Relaxed surfaces of Li7Nb9O18 (P63/mmc)

Miller indices refer to the conventional cell with roughly a = 8.8 Å, c = 10.4 Å. A slab's termination, or an adsorbate's site, needn't be the most stable one. Unless it was free, the lattice is the bulk crystal's, which may come from another functional.

A (30-31) slab (70 Li, 90 Nb and 180 O atoms), relaxed in r2SCAN with the first 111 atoms held:
340
Lattice="8.7667 0 0 4.3834 32.1807 0 0 0 27.0765" pbc="T T F"
O 8.767 6.847 11.605
O 8.767 28.299 11.607
O 2.919 6.867 11.661
O 5.848 6.867 11.661
O 4.383 17.595 11.655
O 7.267 17.556 11.673
O 10.267 17.556 11.673
O 5.886 28.284 11.674
O 11.648 28.284 11.674
Nb 8.767 16.142 12.145
Nb 4.383 26.868 12.146
Nb 1.438 5.405 12.186
Nb 4.383 5.412 12.158
Nb 7.329 5.405 12.186
Nb 2.935 16.133 12.18
Nb 5.832 16.133 12.18
Nb 7.33 26.859 12.186
Nb 10.203 26.859 12.186
Li 5.886 24.147 12.309
Li 11.648 24.147 12.309
Li 2.881 2.66 12.447
Li 5.886 2.66 12.447
Li 4.383 13.404 12.378
Li 7.388 13.404 12.378
Li 10.146 13.404 12.378
Nb 2.935 10.674 12.575
Nb 5.832 10.674 12.575
Nb 8.767 10.665 12.61
Nb 4.383 21.396 12.597
Nb 7.329 21.402 12.569
Nb 10.204 21.402 12.569
Nb 5.82 32.129 12.569
Nb 8.767 32.12 12.609
Nb 11.714 32.129 12.569
O 4.383 9.212 13.1
O 1.5 9.251 13.082
O 7.267 9.251 13.082
O 2.919 19.94 13.095
O 5.848 19.94 13.095
O 4.383 30.689 13.148
O 7.264 30.704 13.081
O 10.269 30.704 13.081
O 8.767 19.96 13.15
O 1.502 3.776 13.537
O 4.383 3.793 13.47
O 7.264 3.776 13.537
O 2.919 14.476 13.508
O 5.848 14.476 13.508
O 8.767 14.52 13.468
O 4.383 25.204 13.503
O 7.267 25.231 13.536
O 10.267 25.231 13.536
Li 5.886 29.212 13.538
Li 11.648 29.212 13.538
Li 4.383 18.469 13.607
Li 7.388 18.469 13.607
Li 10.146 18.469 13.607
O 2.881 0.981 13.677
O 5.886 0.981 13.677
O 8.767 0.963 13.744
Li 2.881 7.725 13.676
Li 5.886 7.725 13.676
O 4.383 11.733 13.712
O 7.267 11.706 13.678
O 10.267 11.706 13.678
O 8.767 22.418 13.747
O 5.848 22.461 13.707
O 11.686 22.461 13.707
O 1.502 6.233 14.134
O 4.383 6.248 14.066
O 7.264 6.233 14.134
O 2.919 16.997 14.12
O 5.848 16.997 14.12
O 8.767 16.977 14.064
O 4.383 27.725 14.115
O 7.267 27.686 14.132
O 10.267 27.686 14.132
Nb 2.947 4.808 14.646
Nb 5.82 4.808 14.646
Nb 8.767 4.817 14.606
Nb 4.383 15.541 14.618
Nb 7.329 15.535 14.645
Nb 10.204 15.535 14.645
Nb 5.832 26.263 14.639
Nb 8.767 26.272 14.604
Nb 11.702 26.263 14.639
Li 1.502 2.096 14.768
Li 7.265 2.096 14.768
Li 4.383 23.533 14.837
Li 7.388 23.533 14.837
Li 10.146 23.533 14.837
Li 2.881 12.79 14.906
Li 5.886 12.79 14.906
Nb 1.437 10.078 15.028
Nb 7.33 10.078 15.028
Nb 2.935 20.804 15.035
Nb 5.832 20.804 15.035
Nb 7.329 31.532 15.029
Nb 10.204 31.532 15.029
Nb 4.383 10.069 15.068
Nb 8.767 20.795 15.069
Nb 4.383 31.525 15.056
O 2.881 8.653 15.54
O 5.886 8.653 15.54
O 7.267 19.381 15.542
O 10.267 19.381 15.542
O 8.767 8.638 15.608
O 4.383 19.342 15.559
O 5.848 30.07 15.554
O 8.767 30.09 15.61
O 11.686 30.07 15.554
Nb 1.457 1.011 7.742
Nb 4.36 1.013 7.719
Nb 7.334 1.006 7.735
Nb 8.768 11.614 7.711
Nb 2.946 11.673 7.69
Nb 5.821 11.675 7.69
Nb 4.383 22.228 7.657
Nb 7.316 22.298 7.653
Nb 10.217 22.298 7.653
Li 5.866 4.021 7.914
Li 8.767 25.364 8.003
Li 7.336 14.654 8.061
Li 10.198 14.653 8.062
O 1.513 10.302 8.173
O 4.386 10.275 8.171
O 7.254 10.304 8.17
O 2.866 20.945 8.181
O 5.9 20.945 8.181
O 8.767 20.936 8.206
Li 5.766 25.299 8.219
Li 11.768 25.299 8.22
O 4.385 31.761 8.19
O 7.314 31.773 8.166
O 10.218 31.793 8.156
O 5.847 23.466 8.469
O 11.687 23.466 8.469
O 5.839 2.188 8.635
O 7.293 12.82 8.554
O 10.242 12.818 8.555
O 8.767 15.676 8.65
O 8.766 23.528 8.552
O 2.932 2.126 8.71
O 8.763 2.127 8.725
O 4.444 4.943 8.72
O 7.252 4.947 8.744
O 4.383 12.805 8.657
O 7.297 26.306 8.716
O 10.237 26.306 8.716
O 4.383 26.401 8.694
O 1.459 4.985 8.776
Li 5.973 8.778 8.844
O 2.864 15.642 8.758
O 5.903 15.642 8.758
Li 2.787 8.768 8.861
Li 7.302 19.457 8.94
Li 10.231 19.457 8.939
Li 8.77 30.248 8.884
Li 5.772 30.217 8.985
Li 11.763 30.217 8.989
O 8.767 18.119 9.227
O 4.38 7.439 9.297
O 7.25 7.409 9.319
O 2.87 18.104 9.343
O 5.896 18.104 9.343
O 4.384 28.869 9.251
O 7.302 28.904 9.294
O 10.232 28.905 9.293
O 1.524 7.397 9.36
Nb 8.764 6.054 9.622
Nb 4.383 16.752 9.639
Nb 2.936 5.99 9.664
Nb 5.838 6.036 9.718
Nb 7.329 16.749 9.71
Nb 10.205 16.749 9.71
Nb 5.83 27.485 9.729
Nb 8.767 27.479 9.7
Nb 11.704 27.485 9.729
Li 1.407 3.354 9.84
Li 4.283 3.336 9.923
Li 7.43 3.338 10.017
Li 2.948 14.073 9.982
Li 5.819 14.073 9.983
Nb 2.933 0.51 10.134
Nb 5.834 0.53 10.124
Nb 8.767 0.513 10.146
Nb 4.384 11.223 10.114
Nb 7.325 11.232 10.126
Nb 10.209 11.231 10.127
Nb 5.819 21.927 10.104
Nb 8.766 21.937 10.119
Nb 11.714 21.927 10.103
Li 7.341 24.772 10.214
Li 10.192 24.772 10.214
O 2.921 9.8 10.641
O 5.847 9.8 10.639
O 7.275 20.547 10.644
O 10.259 20.548 10.644
O 5.874 31.287 10.635
O 11.653 31.295 10.629
O 8.767 9.81 10.705
O 4.382 20.52 10.706
O 8.773 31.25 10.655
O 2.915 4.354 11.035
O 8.771 4.428 10.992
O 4.383 15.079 11.033
O 8.766 25.838 11.018
O 5.855 4.357 11.053
O 7.269 15.102 11.069
O 10.264 15.102 11.069
Li 2.905 19.015 11.119
Li 5.863 19.016 11.122
O 7.264 23.028 11.141
O 10.27 23.028 11.141
O 5.883 25.824 11.066
O 11.651 25.824 11.066
O 1.495 1.571 11.183
O 4.383 1.603 11.228
O 7.271 1.584 11.182
Li 1.375 8.272 11.195
Li 4.366 8.271 11.178
Li 7.408 8.285 11.186
O 2.924 12.334 11.189
O 5.843 12.335 11.189
O 4.383 22.998 11.216
O 8.767 12.286 11.255
Li 7.292 29.724 11.263
Li 10.239 29.729 11.26
O 4.384 13.918 15.944
O 8.763 24.648 15.95
O 2.887 3.174 16.011
O 5.879 3.174 16.01
O 8.767 3.157 15.965
Li 1.479 7.221 15.972
Li 7.287 7.22 15.969
O 7.263 13.907 16.017
O 10.27 13.908 16.016
O 5.843 24.597 16.011
O 11.687 24.614 16.01
Li 4.382 28.67 16.047
Li 7.389 28.655 16.031
Li 10.144 28.66 16.026
Li 2.864 17.914 16.088
Li 5.868 17.893 16.105
O 7.265 21.822 16.149
O 4.383 0.313 16.22
O 1.474 0.388 16.177
O 7.292 0.389 16.176
O 8.767 11.039 16.223
O 2.871 11.087 16.153
O 5.896 11.087 16.153
O 4.385 21.823 16.174
O 10.269 21.819 16.159
O 4.385 16.376 16.533
O 8.757 27.12 16.513
O 2.893 5.627 16.591
O 5.873 5.627 16.591
O 8.767 5.67 16.566
O 7.269 16.36 16.601
O 10.263 16.359 16.599
O 5.849 27.122 16.582
O 11.693 27.13 16.576
Nb 1.45 4.22 17.073
Nb 4.383 4.215 17.06
Nb 7.316 4.22 17.072
Nb 8.767 14.947 17.06
Nb 2.944 14.955 17.077
Nb 5.823 14.953 17.078
Nb 4.381 25.696 17.095
Nb 7.324 25.689 17.082
Nb 10.211 25.709 17.076
Li 2.974 1.369 17.344
Li 5.793 1.369 17.343
Li 5.758 22.832 17.271
Li 8.767 1.372 17.447
Li 7.198 12.093 17.38
Li 10.335 12.094 17.38
Nb 7.331 20.147 17.505
Li 11.425 22.844 17.48
Nb 8.767 9.448 17.604
Nb 2.973 9.451 17.557
Nb 5.794 9.451 17.557
Nb 4.401 20.144 17.59
Nb 10.186 20.199 17.571
Nb 5.829 30.921 17.554
Nb 8.767 30.856 17.603
Nb 11.704 30.922 17.553
O 1.463 7.996 17.906
O 7.304 7.996 17.906
O 2.861 18.804 17.852
O 5.902 18.782 17.9
O 4.384 29.465 17.909
O 7.241 29.506 17.879
O 10.293 29.507 17.877
O 4.383 8.02 17.962
O 8.776 18.765 17.982
Li 2.982 6.694 18.242
Li 5.785 6.694 18.242
Li 8.766 6.663 18.342
Li 7.315 17.434 18.308
Li 10.238 17.45 18.28
O 1.467 10.451 18.431
O 7.3 10.451 18.431
O 2.936 21.204 18.422
Li 5.972 28.155 18.379
Li 11.571 28.159 18.376
O 7.31 31.925 18.43
O 10.224 31.925 18.431
O 1.454 2.584 18.471
O 4.383 2.582 18.451
O 7.313 2.584 18.471
O 4.383 10.417 18.478
O 2.88 13.33 18.519
O 5.886 13.328 18.524
O 8.767 13.321 18.466
O 5.913 21.248 18.464
O 8.728 21.173 18.528
O 4.39 24.098 18.534
O 4.384 31.914 18.482
O 10.245 24.13 18.558
O 7.284 24.08 18.654
O 4.383 5.1 19.043
O 1.454 5.091 19.068
O 7.313 5.091 19.068
O 5.876 15.749 19.128
O 2.892 15.754 19.122
O 8.764 15.808 19.057
O 4.384 26.609 19.061
O 7.254 26.568 19.085
O 10.28 26.603 19.052
Li 7.413 22.245 19.162
Nb 2.928 3.672 19.447
Nb 5.839 3.673 19.447
Nb 4.38 14.376 19.432
Nb 8.767 3.67 19.463
Nb 7.323 14.389 19.459
Nb 10.212 14.392 19.459
Nb 5.809 25.211 19.499
Nb 11.688 25.205 19.505
Nb 8.81 25.255 19.47

A (30-32) slab (70 Li, 90 Nb and 180 O atoms), relaxed in r2SCAN:
340
Lattice="8.7667 0 0 0 34.7638 0 0 0 25.8356" pbc="T T F"
O 0 27.393 7.631
O 0 4.223 7.662
O 2.944 4.176 7.732
O 5.823 4.176 7.732
O 2.922 27.34 7.666
O 5.845 27.34 7.666
Nb 4.383 11.019 7.799
Nb 1.45 11.061 7.811
Nb 7.317 11.061 7.811
O 0 15.718 7.777
O 2.925 15.706 7.813
O 5.842 15.706 7.813
Nb 1.437 34.292 7.805
Nb 4.383 34.306 7.782
Nb 7.33 34.292 7.805
Nb 4.383 22.631 7.92
Nb 1.438 22.673 7.909
Nb 7.329 22.673 7.909
O 2.878 9.651 8.044
O 5.889 9.651 8.044
O 0 32.799 7.989
O 2.936 32.839 7.971
O 5.831 32.839 7.971
O 0 9.618 8.077
O 0 21.206 8.104
O 2.877 21.242 8.109
O 5.89 21.242 8.109
Li 4.383 31.141 8.381
Li 1.454 7.887 8.523
Li 7.313 7.887 8.523
Li 1.624 19.515 8.484
Li 7.143 19.515 8.484
O 0 29.692 8.509
Li 1.393 31.072 8.484
Li 7.374 31.072 8.484
Li 2.835 2.516 8.619
Li 5.932 2.516 8.619
O 0 6.508 8.577
Li 2.897 25.665 8.634
Li 5.87 25.665 8.634
Nb 4.383 28.238 8.645
O 2.92 29.715 8.566
O 5.847 29.715 8.566
Nb 1.422 5.029 8.732
Nb 7.345 5.029 8.732
Nb 4.383 5.119 8.742
O 2.853 6.48 8.674
O 5.914 6.48 8.674
Li 0 14.063 8.717
O 2.858 18.044 8.72
O 5.909 18.044 8.72
O 0 18.084 8.709
Nb 1.416 28.216 8.68
Nb 7.35 28.216 8.68
O 2.919 12.078 8.813
O 5.848 12.078 8.813
Li 2.978 14.044 8.791
Li 5.788 14.044 8.791
Nb 1.451 16.599 8.832
Nb 7.315 16.599 8.832
Nb 4.383 16.661 8.8
O 2.929 0.531 8.912
O 5.838 0.531 8.912
O 0 12.086 8.907
O 0 0.437 8.989
O 2.9 23.659 8.964
O 5.866 23.659 8.964
O 0 23.589 9.08
O 4.383 26.4 9.741
O 4.383 3.169 9.838
O 1.508 26.358 9.792
O 7.259 26.358 9.792
O 1.505 3.168 9.852
O 7.262 3.168 9.852
O 1.47 14.709 9.92
O 7.297 14.709 9.92
O 4.383 14.808 9.904
Nb 0 10.208 10.141
Nb 2.944 10.211 10.121
Nb 5.822 10.211 10.121
Nb 0 33.351 10.065
Nb 2.932 33.386 10.055
Nb 5.835 33.386 10.055
Nb 0 21.749 10.185
Nb 2.939 21.767 10.198
Nb 5.828 21.767 10.198
O 1.501 31.891 10.278
O 4.383 31.863 10.286
O 7.266 31.891 10.278
O 1.493 8.737 10.368
O 4.383 8.709 10.404
O 7.273 8.737 10.368
O 1.467 20.249 10.42
O 7.299 20.249 10.42
O 4.383 20.257 10.475
Li 2.852 7.068 10.574
Li 5.915 7.068 10.574
Li 2.899 30.168 10.606
Li 5.868 30.168 10.606
Li 0 18.6 10.677
Li 3.014 18.615 10.691
Li 5.753 18.615 10.691
Li 1.487 24.541 10.666
Li 7.28 24.541 10.666
O 4.383 28.687 10.718
Li 1.336 1.344 10.767
Li 7.431 1.344 10.767
Li 4.383 1.365 10.771
O 1.509 28.673 10.788
O 7.258 28.673 10.788
O 1.499 5.478 10.866
O 4.383 5.521 10.877
O 7.267 5.478 10.866
O 1.465 17.104 10.94
O 4.383 17.109 10.873
O 7.302 17.104 10.94
Li 1.448 12.965 11.018
Li 7.319 12.965 11.018
Nb 0 27.198 11.028
Nb 0 4.01 11.087
Nb 2.925 3.999 11.141
Nb 5.842 3.999 11.141
Nb 2.941 27.181 11.083
Nb 5.826 27.181 11.083
Nb 0 15.597 11.198
Nb 2.939 15.598 11.223
Nb 5.827 15.598 11.223
O 1.487 34.208 11.304
O 7.28 34.208 11.304
O 4.383 11.033 11.432
O 1.501 11.062 11.375
O 7.266 11.062 11.375
O 4.383 34.239 11.36
O 1.459 22.632 11.459
O 4.383 22.587 11.511
O 7.308 22.632 11.459
O 0 25.291 12.023
O 0 2.144 12.055
O 2.922 2.092 12.096
O 5.845 2.092 12.096
O 2.884 25.317 12.074
O 5.883 25.317 12.074
O 0 13.74 12.161
O 2.883 13.723 12.209
O 5.884 13.723 12.209
Nb 1.444 32.338 12.335
Nb 7.323 32.338 12.335
Nb 1.444 9.182 12.431
Nb 4.383 9.175 12.422
Nb 7.323 9.182 12.431
Nb 4.383 32.333 12.356
Nb 1.451 20.739 12.488
Nb 4.383 20.733 12.502
Nb 7.316 20.739 12.488
O 2.915 7.64 12.638
O 5.851 7.64 12.638
O 0 30.809 12.616
O 2.884 30.835 12.556
O 5.883 30.835 12.556
O 0 7.648 12.711
O 0 19.193 12.727
O 2.884 19.242 12.709
O 5.882 19.242 12.709
Li 2.923 11.86 12.848
Li 5.844 11.86 12.848
Li 1.479 29.279 12.763
Li 7.287 29.279 12.763
Li 1.347 6.061 12.918
Li 4.383 6.061 12.918
Li 7.42 6.061 12.918
Li 0 23.443 12.918
Li 3.042 23.443 12.918
Li 5.724 23.443 12.918
Li 2.923 0.262 12.988
Li 5.844 0.262 12.988
O 0 4.474 13.125
Li 1.479 17.607 13.073
Li 7.287 17.607 13.073
O 2.884 27.644 13.127
O 5.882 27.644 13.127
O 0 27.693 13.109
O 2.915 4.482 13.198
O 5.851 4.482 13.198
O 0 16.077 13.22
O 2.884 16.051 13.279
O 5.883 16.051 13.279
Nb 1.451 26.147 13.347
Nb 7.316 26.147 13.347
Nb 4.383 26.152 13.334
Nb 1.444 2.94 13.405
Nb 4.383 2.947 13.414
Nb 7.323 2.94 13.405
Nb 1.444 14.548 13.501
Nb 7.323 14.548 13.501
Nb 4.383 14.553 13.48
O 2.883 33.163 13.627
O 5.884 33.163 13.627
O 2.922 10.03 13.74
O 5.845 10.03 13.74
O 0 33.145 13.675
O 0 9.978 13.781
O 0 21.595 13.812
O 2.884 21.569 13.762
O 5.883 21.569 13.762
O 4.383 24.299 14.325
O 4.383 1.089 14.403
O 1.459 24.253 14.377
O 7.308 24.253 14.377
O 1.501 1.059 14.46
O 7.266 1.059 14.46
O 4.383 12.647 14.476
O 1.487 12.678 14.532
O 7.28 12.678 14.532
Nb 0 31.289 14.637
Nb 2.939 31.288 14.612
Nb 5.827 31.288 14.612
Nb 0 8.112 14.749
Nb 2.925 8.123 14.694
Nb 5.842 8.123 14.694
Nb 0 19.688 14.808
Nb 2.941 19.704 14.753
Nb 5.826 19.704 14.753
Li 1.448 33.921 14.817
Li 7.319 33.921 14.817
O 1.465 29.781 14.895
O 7.302 29.781 14.895
O 1.499 6.644 14.969
O 4.383 6.601 14.959
O 7.267 6.644 14.969
O 1.509 18.213 15.048
O 7.258 18.213 15.048
O 4.383 29.777 14.962
Li 1.336 10.778 15.069
Li 4.383 10.757 15.064
Li 7.431 10.778 15.069
O 4.383 18.199 15.117
Li 3.014 28.271 15.144
Li 5.753 28.271 15.144
Li 2.899 16.717 15.229
Li 5.868 16.717 15.229
Li 1.487 22.345 15.169
Li 7.28 22.345 15.169
Li 0 28.286 15.159
Li 2.852 5.054 15.262
Li 5.915 5.054 15.262
O 4.383 3.413 15.431
O 1.467 26.637 15.416
O 4.383 26.629 15.36
O 7.299 26.637 15.416
O 1.493 3.385 15.468
O 7.273 3.385 15.468
O 4.383 15.023 15.549
O 1.501 14.995 15.558
O 7.266 14.995 15.558
Nb 2.939 25.118 15.638
Nb 5.828 25.118 15.638
Nb 0 1.914 15.694
Nb 2.944 1.911 15.714
Nb 5.822 1.911 15.714
Nb 0 25.137 15.651
Nb 0 13.535 15.77
Nb 2.932 13.5 15.781
Nb 5.835 13.5 15.781
O 4.383 32.078 15.931
O 1.47 32.177 15.915
O 7.297 32.177 15.915
O 1.505 8.954 15.983
O 4.383 8.953 15.997
O 7.262 8.954 15.983
O 1.508 20.528 16.043
O 7.259 20.528 16.043
O 4.383 20.486 16.095
O 0 11.685 16.846
O 0 23.296 16.756
O 0 0.036 16.929
O 2.929 11.591 16.923
O 5.838 11.591 16.923
O 2.9 23.227 16.872
O 5.866 23.227 16.872
O 2.919 0.044 17.022
O 5.848 0.044 17.022
Nb 4.383 30.225 17.036
Nb 1.451 30.287 17.004
Nb 7.315 30.287 17.004
Li 2.978 32.842 17.045
Li 5.788 32.842 17.045
Nb 4.383 7.003 17.094
Nb 1.422 7.093 17.104
Nb 7.345 7.093 17.104
O 0 28.802 17.126
O 2.858 28.841 17.115
O 5.909 28.841 17.115
Li 0 32.823 17.119
O 2.853 5.642 17.161
O 5.914 5.642 17.161
Li 2.835 9.606 17.217
Li 5.932 9.606 17.217
Nb 4.383 18.648 17.19
Nb 1.416 18.67 17.156
Nb 7.35 18.67 17.156
Li 2.897 21.221 17.201
Li 5.87 21.221 17.201
Li 1.454 4.235 17.313
Li 7.313 4.235 17.313
O 0 5.614 17.258
O 0 17.194 17.326
O 2.92 17.171 17.27
O 5.847 17.171 17.27
Li 1.393 15.814 17.351
Li 7.374 15.814 17.351
Li 1.624 27.37 17.352
Li 7.143 27.37 17.352
Li 4.383 15.745 17.454
O 2.877 25.644 17.726
O 5.89 25.644 17.726
O 0 25.68 17.732
O 0 2.504 17.759
O 2.878 2.471 17.791
O 5.889 2.471 17.791
O 0 14.087 17.847
O 2.936 14.046 17.865
O 5.831 14.046 17.865
Nb 1.438 24.213 17.927
Nb 7.329 24.213 17.927
Nb 4.383 24.255 17.916
Nb 1.45 1.061 18.025
Nb 4.383 1.103 18.036
Nb 7.317 1.061 18.025
Nb 1.437 12.594 18.031
Nb 7.33 12.594 18.031
O 2.925 31.18 18.023
O 5.842 31.18 18.023
O 2.944 7.946 18.103
O 5.823 7.946 18.103
Nb 4.383 12.58 18.054
O 0 31.167 18.058
O 0 7.899 18.174
O 0 19.493 18.205
O 2.922 19.545 18.169
O 5.845 19.545 18.169

A (20-21) slab (42 Li, 54 Nb and 108 O atoms), relaxed in r2SCAN with the first 88 atoms held:
204
Lattice="8.7667 0 0 4.3834 22.1876 0 0 0 25.7051" pbc="T T F"
O 5.886 17.166 10.83
O 8.767 17.188 10.765
O 11.648 17.166 10.83
O 1.5 0.468 10.984
O 4.383 0.491 11.02
O 7.267 0.468 10.984
Nb 4.383 10.218 10.984
Nb 7.329 10.228 10.957
Nb 10.204 10.228 10.957
Li 2.881 12.985 11.002
Li 5.886 12.985 11.002
O 2.919 3.24 11.122
O 5.848 3.24 11.122
O 8.767 3.288 11.087
Nb 4.383 15.707 11.142
Nb 7.33 15.693 11.181
Nb 10.203 15.693 11.181
O 2.919 8.716 11.317
O 5.848 8.716 11.317
O 8.767 8.73 11.374
Li 4.383 7.197 11.663
Li 7.388 7.197 11.663
Li 10.146 7.197 11.663
O 2.919 5.678 12.01
O 5.848 5.678 12.01
O 8.767 5.664 11.952
Nb 5.82 20.889 12.145
Nb 11.714 20.889 12.145
O 8.767 11.106 12.24
O 2.919 11.154 12.204
O 5.848 11.154 12.204
Nb 8.767 20.874 12.184
Li 2.881 1.409 12.325
Li 5.886 1.409 12.325
Nb 4.383 4.176 12.343
O 4.383 13.903 12.306
O 7.267 13.926 12.342
O 10.267 13.926 12.342
Nb 1.438 4.166 12.37
Nb 7.329 4.166 12.37
O 7.264 19.415 12.496
O 10.269 19.415 12.496
O 4.383 19.393 12.562
Li 5.886 17.882 12.785
Li 11.648 17.882 12.785
O 4.383 16.34 13.194
O 7.267 16.299 13.207
O 10.267 16.299 13.207
Nb 2.935 9.359 13.341
Nb 5.832 9.359 13.341
Nb 8.767 9.347 13.374
Li 4.383 12.094 13.447
Li 7.388 12.094 13.447
Li 10.146 12.094 13.447
O 4.383 21.766 13.426
O 7.264 21.791 13.362
O 10.269 21.791 13.362
O 1.502 2.397 13.532
O 4.383 2.422 13.468
O 7.264 2.397 13.532
Nb 8.767 14.841 13.519
Nb 2.935 14.829 13.553
Nb 5.832 14.829 13.553
O 4.383 7.848 13.7
O 7.267 7.889 13.687
O 10.267 7.889 13.687
Li 2.881 6.307 14.108
Li 5.886 6.307 14.108
O 4.383 4.796 14.332
O 1.502 4.774 14.397
O 7.264 4.774 14.397
Nb 7.329 20.022 14.524
Nb 10.204 20.022 14.524
Li 1.502 0.592 14.569
Li 7.265 0.592 14.569
O 4.383 10.286 14.587
O 7.267 10.263 14.551
O 10.267 10.263 14.551
Nb 4.383 20.013 14.55
Nb 2.947 3.3 14.748
Nb 5.82 3.3 14.748
Nb 8.767 3.314 14.709
O 2.919 13.035 14.689
O 5.848 13.035 14.689
O 8.767 13.083 14.654
O 5.848 18.511 14.884
O 8.767 18.525 14.941
O 11.686 18.511 14.884
Nb 1.455 0.35 7.503
Nb 4.383 0.357 7.487
Nb 7.312 0.35 7.503
O 4.383 15.676 7.748
O 4.383 21.073 7.75
O 7.315 21.086 7.724
O 10.219 21.086 7.724
O 7.304 15.629 7.783
O 10.229 15.629 7.783
Li 8.767 19.443 8.249
Li 5.778 19.391 8.358
Li 11.756 19.391 8.358
O 4.383 18.027 8.469
O 7.303 18.053 8.524
O 10.231 18.053 8.524
O 2.929 1.327 8.593
O 5.838 1.327 8.593
O 8.767 1.326 8.614
Nb 8.767 10.934 8.628
Nb 2.948 10.967 8.62
Nb 5.819 10.967 8.62
Nb 5.801 16.57 8.739
Nb 8.767 16.593 8.701
Nb 11.733 16.57 8.739
O 1.459 4.141 8.948
O 7.308 4.141 8.948
O 4.383 4.161 8.908
O 4.383 9.522 8.939
O 7.26 9.562 8.914
O 10.273 9.562 8.914
Li 7.268 14.026 8.863
Li 10.265 14.026 8.863
Li 2.801 7.896 9.414
Li 5.965 7.896 9.414
O 7.276 12.033 9.591
O 10.257 12.033 9.591
Li 4.383 2.414 9.743
O 4.383 6.535 9.741
O 4.383 11.975 9.733
Li 1.41 2.402 9.844
Li 7.357 2.402 9.844
O 1.526 6.489 9.76
O 7.24 6.489 9.76
Nb 4.383 21.738 9.815
Nb 7.317 21.735 9.801
Nb 10.217 21.735 9.801
Nb 2.93 5.048 9.931
Nb 5.836 5.048 9.931
Nb 8.767 5.104 9.898
O 8.767 14.825 9.901
O 5.888 14.784 9.967
O 11.645 14.784 9.967
O 8.767 20.236 10.143
O 5.873 20.281 10.123
O 11.66 20.281 10.123
Li 7.285 18.632 10.56
Li 10.249 18.632 10.56
Li 4.383 17.076 15.228
Li 7.39 17.062 15.212
Li 10.143 17.062 15.212
O 8.767 15.477 15.507
O 5.847 15.481 15.571
O 11.686 15.481 15.571
Nb 7.324 8.461 15.723
Nb 10.209 8.461 15.723
Nb 4.383 8.453 15.784
Li 2.951 11.159 15.764
Li 5.816 11.159 15.764
O 8.767 20.895 15.784
O 5.854 20.983 15.758
O 11.68 20.983 15.758
O 2.867 7.063 15.94
O 5.9 7.063 15.94
Nb 4.383 14.004 15.918
Nb 7.324 13.995 15.909
Nb 10.209 13.995 15.909
O 8.767 7.037 16.048
O 8.767 1.497 16.072
O 2.892 1.507 16.178
O 5.875 1.507 16.178
Li 1.455 5.666 16.197
Li 7.311 5.666 16.197
O 8.767 4.042 16.735
O 2.88 3.996 16.78
O 5.886 3.996 16.78
O 2.865 9.458 16.791
O 5.902 9.458 16.791
Li 7.35 21.721 16.796
Li 10.183 21.721 16.796
O 8.767 9.408 16.894
Li 4.383 21.708 16.852
Nb 8.767 19.111 17.001
Nb 5.834 19.177 16.963
Nb 11.699 19.177 16.963
Nb 1.444 2.611 17.111
Nb 4.383 2.637 17.107
Nb 7.322 2.611 17.111
O 4.383 12.256 17.171
O 4.383 17.707 17.191
O 7.243 17.747 17.174
O 10.291 17.747 17.174
O 7.289 12.232 17.274
O 10.244 12.232 17.274
Li 5.98 16.32 17.487
Li 11.553 16.32 17.487
Li 7.335 10.354 17.597
Li 10.198 10.354 17.597
O 7.309 20.142 17.915
O 10.224 20.142 17.915
O 4.383 14.713 17.958
O 7.254 14.685 17.956
O 10.279 14.685 17.956
O 4.383 20.135 17.95
Nb 2.946 13.268 18.27
Nb 5.821 13.268 18.27
Nb 8.767 13.328 18.258
